Relaxed structures: amorphous Fe72B14Ni14

A learned potential made each cell by melting and quenching, and DFT then relaxed it at 0 K.

A cell of the glass, with its volume free (14 B, 72 Fe and 14 Ni atoms), relaxed in r2SCAN:
100
Lattice="10.297 0 0 0 10.297 0 0 0 10.297" pbc="T T T"
Fe 9.217 0.029 0.031
Fe 8.584 6.075 0.106
Fe 2.021 7.871 0.235
Ni 7.549 1.683 0.496
Fe 1.904 2.906 0.636
Ni 4.418 7.161 0.576
B 7.175 9.867 0.592
Fe 2.229 5.52 0.748
Fe 4.809 3.087 0.885
Fe 10.099 4.338 0.928
B 4.266 5.149 0.939
Ni 7.515 4.006 0.982
B 0.304 9.015 0.989
Fe 8.439 8.336 1.079
Fe 5.457 0.571 1.264
Fe 6.749 6.535 1.587
Fe 0.408 0.884 1.677
Fe 10.252 6.848 1.725
Fe 3.757 9.173 1.672
Ni 3.016 1.178 1.777
B 1.742 9.606 1.803
Fe 7.989 0.323 2.427
Fe 9.043 2.736 2.395
Fe 6.072 8.741 2.422
Fe 5.654 4.672 2.501
Fe 3.193 4.073 2.562
Fe 6.409 2.462 2.65
Fe 4.083 6.561 2.742
Fe 8.465 5.183 2.899
Fe 1.797 7.738 2.881
Fe 0.804 4.949 3.001
Fe 10.119 9.098 3.048
Fe 1.289 2.541 3.187
Ni 8.199 7.63 3.335
Ni 2.041 0.011 3.725
Fe 5.762 0.402 3.822
Fe 3.675 2.124 3.889
Fe 9.948 1.06 3.976
Fe 6.098 6.665 3.971
Fe 3.749 8.623 4.097
Ni 2.443 5.958 4.3
Fe 7.738 1.942 4.476
Fe 10.036 6.733 4.577
Fe 8.069 9.719 4.589
Ni 7.015 4.345 4.698
Fe 4.51 4.619 4.685
Fe 9.613 3.703 4.813
B 7.925 6.148 4.799
Fe 1.907 3.812 5.056
B 4.23 6.782 5.103
Fe 5.579 2.462 5.349
Ni 5.775 8.701 5.269
Fe 0.281 9.423 5.412
Fe 4.11 0.408 5.584
Fe 1.466 1.384 5.744
Fe 1.804 7.536 5.78
B 2.328 9.601 5.77
Fe 7.908 7.85 6.013
Ni 9.139 1.217 6.155
Fe 6.018 6.238 6.304
Fe 6.819 0.317 6.484
Ni 3.39 2.825 6.496
Fe 0.631 5.349 6.48
Fe 8.594 5.322 6.55
Fe 3.255 5.552 6.611
B 8.928 9.578 6.623
Fe 3.828 8.304 6.681
Fe 7.462 3.068 6.809
Ni 9.99 7.65 7.113
Fe 10.188 2.999 7.2
B 1.977 4.012 7.368
Fe 5.141 4.237 7.374
B 4.94 9.964 7.405
Fe 2.913 0.349 7.594
Fe 5.07 1.724 7.665
Ni 6.036 8.362 7.673
Fe 0.118 0.291 7.979
B 6.947 4.966 7.964
Fe 1.79 8.69 8.013
B 5.952 6.422 8.339
Fe 7.91 6.794 8.314
Ni 8.191 1.492 8.411
Fe 1.684 6.379 8.394
Fe 1.869 2.213 8.479
B 9.861 6.043 8.473
Fe 8.221 9.214 8.472
Fe 4.01 6.707 8.637
Fe 8.647 4.185 8.891
Fe 3.483 4.115 9.129
Fe 0.808 4.316 9.062
Fe 6.19 0.236 9.164
Fe 6.328 3.014 9.225
Fe 4.033 9.217 9.323
Fe 10.122 8.07 9.497
Fe 3.879 1.41 9.76
Fe 10.032 2.187 9.822
Fe 1.648 0.037 9.971
Fe 5.907 5.245 9.957
Fe 6.375 8.072 10.019
B 0.445 6.132 10.095

A cell of the glass, with its volume free (14 B, 72 Fe and 14 Ni atoms), relaxed in r2SCAN:
100
Lattice="10.2951 0 0 0 10.2951 0 0 0 10.2951" pbc="T T T"
Ni 2.478 8.556 0.007
Ni 0.084 8.248 0.374
Fe 1.224 5.978 0.506
Fe 5.95 4.83 0.628
Ni 6.232 9.219 0.746
Fe 8.35 5.55 0.832
Fe 0.156 2.483 0.94
Fe 2.639 1.789 0.967
Fe 7.933 2.789 1.017
Fe 3.55 6.581 1.235
Ni 8.246 7.882 1.184
B 1.439 4.056 1.268
B 4.28 8.603 1.324
Fe 3.503 4.107 1.448
Fe 9.024 0.353 1.637
B 6.853 0.64 1.772
B 9.888 6.79 1.845
Fe 5.967 7.174 1.818
B 0.672 9.557 1.819
Fe 5.504 2.348 1.896
B 0.938 0.999 2.032
Fe 2.72 9.911 2.108
Fe 9.968 4.558 2.266
Ni 1.476 7.699 2.261
Fe 7.305 4.125 2.853
Fe 5.056 5.335 2.947
Fe 5.128 9.93 2.876
Fe 1.631 2.979 3.022
Ni 7.381 9.208 2.985
Ni 8.165 6.395 3.06
Ni 9.67 8.543 3.109
Fe 2.297 5.455 3.227
Fe 9.574 2.156 3.258
Fe 3.683 7.724 3.327
Fe 3.575 1.756 3.424
B 3.743 3.806 3.415
Fe 7.199 1.442 3.6
Fe 0.721 0.087 3.845
Fe 0.129 6.408 3.933
B 8.845 10.25 3.954
Fe 5.847 7.724 4.276
Ni 5.47 3.239 4.355
B 5.292 1.021 4.534
Ni 3.204 10.024 4.467
Fe 0.412 4.189 4.78
Ni 6.787 5.549 4.801
Fe 1.479 8.213 4.753
Fe 8.168 7.663 5.037
Fe 8.221 3.617 5.133
B 8.933 5.645 5.16
Fe 1.375 1.815 5.26
Fe 2.949 3.793 5.262
Fe 4.458 5.692 5.252
Fe 7.188 9.823 5.404
Fe 8.971 1.331 5.489
Fe 1.914 5.9 5.836
Fe 3.597 7.984 5.783
Fe 9.83 9.456 5.863
Fe 3.783 1.677 5.989
Fe 6.482 1.782 6.099
Ni 4.982 9.868 6.114
B 10.109 2.843 6.22
Fe 10.083 7.065 6.438
Fe 2.08 10.07 6.548
Fe 6.168 4.041 6.579
Fe 5.845 7.515 6.829
Fe 7.811 5.975 6.989
Fe 9.848 4.784 7.06
Fe 1.554 3.329 7.286
Fe 8.496 2.857 7.44
Fe 8.115 8.35 7.441
Fe 0.242 1.181 7.504
Fe 3.721 6.322 7.505
Fe 3.998 3.565 7.639
Fe 1.696 7.887 7.595
Fe 7.873 0.487 7.651
Fe 5.062 1.1 8.025
Fe 3.772 8.976 8.078
Ni 1.476 5.603 8.328
Fe 10.188 9.226 8.327
Fe 5.737 5.436 8.409
Ni 2.661 1.339 8.58
Fe 6.126 9.297 8.562
Fe 6.519 2.874 8.679
B 1.904 9.762 8.674
Fe 9.567 6.725 8.938
Fe 7.936 4.694 8.999
B 0.807 2.168 9.225
B 2.74 6.892 9.317
Fe 9.057 1.572 9.487
Fe 7.141 7.12 9.459
Fe 2.148 3.571 9.648
Fe 3.739 5.165 9.633
Fe 10.126 4.165 9.657
Fe 4.817 7.52 9.695
Fe 8.328 9.434 9.762
Fe 4.541 2.703 9.939
Fe 6.612 1.017 10.048
Fe 4.178 0.081 10.257
Fe 0.94 0.292 10.254

A cell of the glass, with its volume free (14 B, 72 Fe and 14 Ni atoms), relaxed in r2SCAN:
100
Lattice="10.3168 0 0 0 10.3168 0 0 0 10.3168" pbc="T T T"
B 2.267 7.195 0.048
Fe 6.556 3.488 0.064
Fe 3.006 0.642 0.224
Ni 10.087 3.035 0.329
Fe 0.861 8.921 0.447
Fe 6.958 9.312 0.436
Fe 4.271 7.2 0.487
Fe 5.566 1.377 0.73
Fe 3.855 3.073 0.674
Fe 8.24 1.317 0.792
B 2.886 8.779 0.841
Fe 0.411 0.834 1.222
Fe 4.707 9.603 1.342
Fe 9.033 9.4 1.439
Fe 5.388 5.176 1.461
Fe 7.89 6.347 1.553
Ni 8.15 3.986 1.655
Fe 2.791 5.143 1.694
Ni 1.745 2.803 1.764
Fe 0.232 4.914 1.774
B 7.029 2.382 1.928
Ni 9.869 7.289 2.036
Fe 2.049 7.368 2.099
Fe 5.987 7.641 2.232
Ni 2.245 9.955 2.404
B 4.22 6.501 2.566
Fe 9.863 2.741 2.708
Fe 6.714 0.488 2.753
Fe 3.974 1.168 2.833
Fe 5.436 3.118 2.859
B 3.289 3.242 2.882
Fe 3.884 8.464 3.165
Fe 9.301 0.624 3.405
Fe 7.85 8.818 3.383
Fe 6.703 5.317 3.521
Fe 0.371 8.911 3.47
Ni 9.135 4.818 3.706
Fe 1.477 1.467 3.836
Ni 4.02 4.86 3.838
B 2.974 6.567 3.812
Fe 0.868 6.415 3.863
Fe 7.652 2.833 3.986
Fe 1.473 4.073 3.969
B 6.707 7.321 4.08
Fe 5.626 9.305 4.488
Fe 8.794 7.011 4.577
Fe 5.666 1.525 4.803
Fe 4.906 6.789 4.948
B 9.142 9.055 4.95
Fe 3.52 2.763 4.95
Fe 2.392 8.338 4.959
Fe 9.879 2.662 5.191
Fe 3.599 0.25 5.313
Fe 7.84 0.362 5.294
Fe 5.688 4.024 5.414
Fe 0.326 0.033 5.45
Fe 10.171 5.288 5.71
Ni 7.643 5.158 5.806
Fe 2.439 6.01 5.792
Fe 6.93 7.868 5.998
Fe 0.268 7.766 6.067
Fe 7.418 2.421 6.469
Fe 1.724 3.837 6.472
Fe 1.893 1.562 6.604
Fe 5.946 10.244 6.785
Fe 4.281 8.278 6.892
Fe 4.925 2.281 7.036
Ni 3.984 4.527 6.993
Fe 8.719 9.075 7.003
Fe 2.037 9.564 6.996
B 2.143 7.574 7.124
Fe 9.702 1.368 7.187
Ni 9.144 3.981 7.312
Ni 5.708 6.243 7.355
B 7.856 0.606 7.495
B 0.143 9.812 7.518
Fe 8.488 6.496 7.597
Fe 0.661 5.665 7.937
Ni 3.734 0.516 8.004
Fe 6.741 4.158 8.048
Ni 0.653 2.989 8.443
Ni 6.778 8.29 8.379
Fe 2.962 6.324 8.503
Fe 0.551 8.114 8.521
Fe 3.054 2.732 8.602
B 4.869 7.34 8.83
Fe 6.486 1.156 8.89
Fe 1.159 0.586 8.99
Fe 8.522 2.393 8.962
Fe 2.92 8.697 9.057
B 5.049 2.641 9.209
Fe 8.973 10.135 9.243
Fe 5.087 9.537 9.324
Fe 4.593 4.833 9.387
Fe 8.808 4.951 9.67
Fe 6.607 6.282 9.78
Fe 8.756 7.674 9.839
Fe 1.852 4.508 9.92
B 1.68 2.322 10.152
Fe 0.433 6.389 10.257

A cell of the glass, with its volume free (14 B, 72 Fe and 14 Ni atoms), relaxed in r2SCAN:
100
Lattice="10.3042 0 0 0 10.3042 0 0 0 10.3042" pbc="T T T"
Fe 3.009 2.909 0.05
Fe 7.271 7.979 0.012
Fe 1.691 0.377 0.079
B 6.634 3.652 0.084
B 0.914 6.236 0.155
B 3.694 9.7 0.326
Fe 2.283 7.925 0.373
Fe 0.792 2.811 0.595
Ni 9.112 6.329 0.603
Fe 9.378 1.165 0.893
Fe 4.842 7.096 0.886
Fe 8.621 3.692 1.025
Fe 2.912 5.473 1.071
Fe 6.733 5.422 1.162
Fe 4.161 1.185 1.345
Ni 6.744 1.919 1.305
Fe 4.905 3.62 1.609
Ni 0.562 4.852 1.606
B 9.099 8.032 1.664
Fe 0.323 9.478 1.781
Fe 7.851 9.84 1.95
Fe 0.8 7.207 2.128
Fe 5.29 9.26 2.088
Fe 2.838 9.361 2.117
Ni 7.313 7.371 2.234
Fe 1.52 1.248 2.253
B 8.196 1.849 2.588
Fe 2.408 3.474 2.674
Ni 5.16 5.5 2.912
Fe 9.938 2.973 3.04
B 1.832 5.542 3.016
Fe 9.152 5.632 3.038
Fe 3.289 7.179 2.967
Fe 7.11 3.659 3.236
Fe 9.711 0.609 3.396
Fe 6.109 1.045 3.462
Fe 3.557 0.783 3.588
Fe 9.211 8.423 3.752
Fe 4.471 3.065 3.979
Fe 6.645 8.642 4.022
Fe 1.42 9.276 4.04
Ni 7.231 6.124 4.192
Fe 0.673 4.466 4.549
Ni 3.232 5.215 4.486
B 8.073 10.114 4.534
Fe 1.59 1.746 4.585
Fe 1.088 6.806 4.557
Fe 4.184 9.08 4.641
Fe 8.221 1.854 4.739
Ni 5.055 6.854 4.821
B 3.115 7.294 5.099
Ni 5.742 4.652 5.156
B 2.691 0.034 5.376
Fe 8.34 4.172 5.375
Fe 10.086 0.039 5.604
Fe 9.115 6.436 5.606
B 10.281 8.298 5.551
Fe 6.256 0.066 5.707
Fe 4.032 1.573 5.846
Fe 6.234 2.519 5.779
B 5.88 8.339 5.94
Fe 10.264 2.485 6.04
Fe 8.091 8.61 6.077
Fe 2.358 3.574 6.176
Fe 2.007 8.563 6.317
Fe 2.301 6.075 6.623
Fe 6.769 6.416 6.603
B 0.436 7.102 6.711
Fe 8.253 0.77 6.97
Fe 0.193 4.946 7.017
Ni 4.321 7.546 6.958
Fe 4.124 9.842 7.005
Fe 1.854 0.905 7.077
Fe 4.424 5.093 7.098
B 8.337 5.186 7.276
Ni 10.156 9.001 7.576
Fe 8.835 3.191 7.699
Fe 6.432 3.859 7.787
Fe 5.952 1.051 7.891
Fe 3.905 2.883 7.893
Fe 6.472 8.813 7.865
Fe 8.764 7.116 8.259
Fe 1.165 2.798 8.354
Ni 1.013 6.931 8.595
Fe 2.108 9.192 8.607
Fe 10.144 0.875 8.715
Fe 2.298 4.73 8.767
Fe 5.919 6.602 8.839
Fe 3.65 0.779 9.041
Fe 3.428 6.692 8.951
Fe 8.216 9.815 9.077
Ni 4.587 8.683 9.223
Fe 7.733 5.12 9.293
Fe 7.684 2.011 9.374
Ni 10.18 4.73 9.444
B 9.596 2.762 9.56
Fe 4.793 4.703 9.687
Fe 5.284 2.345 9.754
Fe 10.101 8.523 10.056
Fe 6.038 10.3 10.26
